Relaxed structures from a DFT study of these cases:
- pseudomorphic Os on bare WC(0001), ending in W
- Os (P63/mmc)

They can include metastable forms and reference structures, such as a clean host or a free molecule. Learned potentials proposed many of the starting structures, and made any amorphous part.

Whole layers (C3OsW4), relaxed in r2SCAN+rVV10 with the first 3 atoms held:
8
Lattice="2.5176 1.4536 0 -2.5176 1.4536 0 0 0 30.5" pbc="T T F"
W 0 0 2
C -0.839 1.454 3.416
W 0 0 4.833
C -0.839 1.453 6.244
W 0 2.907 7.672
C -0.84 1.453 9.065
W -0.001 2.906 10.501
Os 0.839 1.453 12.542

Whole layers (C3OsW4), relaxed in r2SCAN+rVV10 with the first 3 atoms held:
8
Lattice="2.5176 1.4536 0 -2.5176 1.4536 0 0 0 30.5" pbc="T T F"
W 0 0 2
C -0.839 1.454 3.416
W 0 0 4.833
C -0.839 1.453 6.237
W 2.517 1.454 7.674
C -0.841 1.454 9.061
W 2.515 1.454 10.497
Os -0.843 1.454 12.521

Whole layers (C3OsW4), relaxed in PBEsol with the first 3 atoms held:
8
Lattice="2.5176 1.4536 0 -2.5176 1.4536 0 0 0 30.5" pbc="T T F"
W 0 0 2
C -0.839 1.454 3.416
W 0 0 4.833
C -0.839 1.454 6.234
W 0 0 7.664
C -0.839 1.454 9.049
W 0 0.001 10.48
Os -0.839 1.454 12.498

Whole layers (C3OsW4), relaxed in rev-vdW-DF2 with the first 3 atoms held:
8
Lattice="2.5176 1.4536 0 -2.5176 1.4536 0 0 0 30.5" pbc="T T F"
W 0 0 2
C -0.839 1.454 3.416
W 0 0 4.833
C -0.839 1.454 6.244
W 0 0 7.687
C -0.839 1.454 9.08
W 0 0 10.523
Os -0.839 1.454 12.56

Whole layers (C3OsW4), relaxed in RPBE with the first 3 atoms held:
8
Lattice="2.5176 1.4536 0 -2.5176 1.4536 0 0 0 30.5" pbc="T T F"
W 0 0 2
C -0.839 1.454 3.416
W 0 0 4.833
C -0.839 1.453 6.256
W 0 2.906 7.709
C -0.84 1.453 9.114
W -0.001 2.906 10.566
Os -0.84 1.452 12.626

Whole layers (C3Os2W4), relaxed in r2SCAN+rVV10 with the first 3 atoms held:
9
Lattice="2.5176 1.4536 0 -2.5176 1.4536 0 0 0 30.5" pbc="T T F"
W 0 0 2
C -0.839 1.454 3.416
W 0 0 4.833
C -0.839 1.453 6.251
W 2.517 1.453 7.671
C -0.839 1.453 9.096
W -0.001 2.906 10.479
Os -0.839 1.455 12.734
Os 0.839 1.453 14.723

Whole layers (C3Os2W4), relaxed in r2SCAN+rVV10 with the first 3 atoms held:
9
Lattice="2.5176 1.4536 0 -2.5176 1.4536 0 0 0 30.5" pbc="T T F"
W 0 0 2
C -0.839 1.454 3.416
W 0 0 4.833
C -0.839 1.454 6.249
W -2.517 1.454 7.672
C -0.838 1.454 9.09
W -2.516 1.454 10.491
Os -0.837 1.454 12.683
Os -2.515 1.454 14.668

Whole layers (C3Os2W4), relaxed in r2SCAN+rVV10 with the first 3 atoms held:
9
Lattice="2.5176 1.4536 0 -2.5176 1.4536 0 0 0 30.5" pbc="T T F"
W 0 0 2
C -0.839 1.454 3.416
W 0 0 4.833
C -0.839 1.454 6.254
W 0 0 7.671
C -0.839 1.454 9.1
W 0 0 10.485
Os 0.839 1.454 12.786
Os -0.839 1.454 14.766

Whole layers (C3Os2W4), relaxed in r2SCAN+rVV10 with the first 3 atoms held:
9
Lattice="2.5176 1.4536 0 -2.5176 1.4536 0 0 0 30.5" pbc="T T F"
W 0 0 2
C -0.839 1.454 3.416
W 0 0 4.833
C -0.839 1.454 6.257
W -2.517 1.453 7.669
C -0.838 1.453 9.099
W -2.516 1.453 10.487
Os 0.846 1.453 12.716
Os -2.51 1.453 14.686

Whole layers (C3Os2W4), relaxed in PBEsol with the first 3 atoms held:
9
Lattice="2.5176 1.4536 0 -2.5176 1.4536 0 0 0 30.5" pbc="T T F"
W 0 0 2
C -0.839 1.454 3.416
W 0 0 4.833
C -0.839 1.454 6.244
W 0 0 7.664
C -0.839 1.454 9.078
W 0 0 10.475
Os -0.839 1.454 12.664
Os 0 0 14.644

Whole layers (C3Os2W4), relaxed in rev-vdW-DF2 with the first 3 atoms held:
9
Lattice="2.5176 1.4536 0 -2.5176 1.4536 0 0 0 30.5" pbc="T T F"
W 0 0 2
C -0.839 1.454 3.416
W 0 0 4.833
C -0.839 1.454 6.256
W 0 0 7.685
C -0.839 1.454 9.11
W 0 0 10.518
Os -0.839 1.454 12.723
Os 0 0 14.727

Whole layers (C3Os2W4), relaxed in RPBE with the first 3 atoms held:
9
Lattice="2.5176 1.4536 0 -2.5176 1.4536 0 0 0 30.5" pbc="T T F"
W 0 0 2
C -0.839 1.454 3.416
W 0 0 4.833
C -0.839 1.454 6.268
W 0 0 7.707
C -0.839 1.454 9.144
W 0 0 10.56
Os -0.839 1.454 12.795
Os 0 0 14.818

Whole layers (C3Os3W4), relaxed in r2SCAN+rVV10 with the first 3 atoms held:
10
Lattice="2.5176 1.4536 0 -2.5176 1.4536 0 0 0 30.5" pbc="T T F"
W 0 0 2
C -0.839 1.454 3.416
W 0 0 4.833
C -0.839 1.454 6.242
W 0 0 7.673
C -0.839 1.454 9.075
W 0 0 10.487
Os -0.839 1.454 12.615
Os 0 0 14.791
Os 0.839 1.454 16.788

Whole layers (C3Os3W4), relaxed in r2SCAN+rVV10 with the first 3 atoms held:
10
Lattice="2.5176 1.4536 0 -2.5176 1.4536 0 0 0 30.5" pbc="T T F"
W 0 0 2
C -0.839 1.454 3.416
W 0 0 4.833
C -0.839 1.454 6.248
W 0 0 7.669
C -0.839 1.454 9.087
W 0 0 10.482
Os -0.839 1.454 12.671
Os 0.001 0.001 14.76
Os -0.839 1.455 16.735

Whole layers (C3Os3W4), relaxed in r2SCAN+rVV10 with the first 3 atoms held:
10
Lattice="2.5176 1.4536 0 -2.5176 1.4536 0 0 0 30.5" pbc="T T F"
W 0 0 2
C -0.839 1.454 3.416
W 0 0 4.833
C -0.839 1.453 6.244
W 0 2.906 7.672
C -0.84 1.452 9.08
W -0.001 2.906 10.485
Os -0.84 1.451 12.64
Os 0.838 1.45 14.836
Os -0.002 2.904 16.827

Whole layers (C3Os3W4), relaxed in r2SCAN+rVV10 with the first 3 atoms held:
10
Lattice="2.5176 1.4536 0 -2.5176 1.4536 0 0 0 30.5" pbc="T T F"
W 0 0 2
C -0.839 1.454 3.416
W 0 0 4.833
C -0.84 1.453 6.248
W 2.517 1.453 7.67
C -0.841 1.453 9.086
W 2.516 1.453 10.479
Os -0.841 1.453 12.68
Os 0.837 1.453 14.789
Os -0.841 1.453 16.761

Whole layers (C3Os3W4), relaxed in r2SCAN+rVV10 with the first 3 atoms held:
10
Lattice="2.5176 1.4536 0 -2.5176 1.4536 0 0 0 30.5" pbc="T T F"
W 0 0 2
C -0.839 1.454 3.416
W 0 0 4.833
C -0.839 1.454 6.25
W 0 0 7.67
C -0.84 1.454 9.085
W 0 0.001 10.493
Os 0.838 1.455 12.653
Os -0.001 0.003 14.807
Os -0.84 1.456 16.815

Whole layers (C3Os3W4), relaxed in r2SCAN+rVV10 with the first 3 atoms held:
10
Lattice="2.5176 1.4536 0 -2.5176 1.4536 0 0 0 30.5" pbc="T T F"
W 0 0 2
C -0.839 1.454 3.416
W 0 0 4.833
C -0.839 1.454 6.253
W 0 0 7.668
C -0.84 1.454 9.091
W -0.001 0 10.486
Os 0.837 1.455 12.706
Os 2.515 1.455 14.775
Os 0.836 1.455 16.755

Whole layers (C3Os3W4), relaxed in r2SCAN+rVV10 with the first 3 atoms held:
10
Lattice="2.5176 1.4536 0 -2.5176 1.4536 0 0 0 30.5" pbc="T T F"
W 0 0 2
C -0.839 1.454 3.416
W 0 0 4.833
C -0.84 1.454 6.25
W -0.002 0.001 7.671
C -0.842 1.455 9.086
W -0.004 0.002 10.494
Os 0.833 1.457 12.667
Os -0.848 1.459 14.864
Os -0.009 0.005 16.856

Whole layers (C3Os3W4), relaxed in r2SCAN+rVV10 with the first 3 atoms held:
10
Lattice="2.5176 1.4536 0 -2.5176 1.4536 0 0 0 30.5" pbc="T T F"
W 0 0 2
C -0.839 1.454 3.416
W 0 0 4.833
C -0.84 1.454 6.251
W 2.516 1.454 7.671
C -0.842 1.454 9.091
W 2.515 1.454 10.488
Os 0.832 1.454 12.731
Os -0.847 1.454 14.832
Os 0.831 1.454 16.803

Whole layers (C3Os3W4), relaxed in PBEsol with the first 3 atoms held:
10
Lattice="2.5176 1.4536 0 -2.5176 1.4536 0 0 0 30.5" pbc="T T F"
W 0 0 2
C -0.839 1.454 3.416
W 0 0 4.833
C -0.84 1.453 6.243
W 2.516 1.453 7.66
C -0.841 1.453 9.074
W 2.515 1.453 10.465
Os -0.844 1.452 12.648
Os 2.512 1.452 14.734
Os -0.845 1.452 16.706

Whole layers (C3Os3W4), relaxed in rev-vdW-DF2 with the first 3 atoms held:
10
Lattice="2.5176 1.4536 0 -2.5176 1.4536 0 0 0 30.5" pbc="T T F"
W 0 0 2
C -0.839 1.454 3.416
W 0 0 4.833
C -0.839 1.454 6.254
W 0 0 7.682
C -0.839 1.454 9.104
W 0 0 10.507
Os -0.839 1.454 12.705
Os 0 0 14.814
Os -0.839 1.454 16.809

Whole layers (C3Os3W4), relaxed in RPBE with the first 3 atoms held:
10
Lattice="2.5176 1.4536 0 -2.5176 1.4536 0 0 0 30.5" pbc="T T F"
W 0 0 2
C -0.839 1.454 3.416
W 0 0 4.833
C -0.839 1.454 6.266
W -2.516 1.454 7.704
C -0.837 1.454 9.139
W -2.515 1.454 10.55
Os -0.835 1.454 12.779
Os -2.513 1.454 14.907
Os -0.834 1.454 16.924
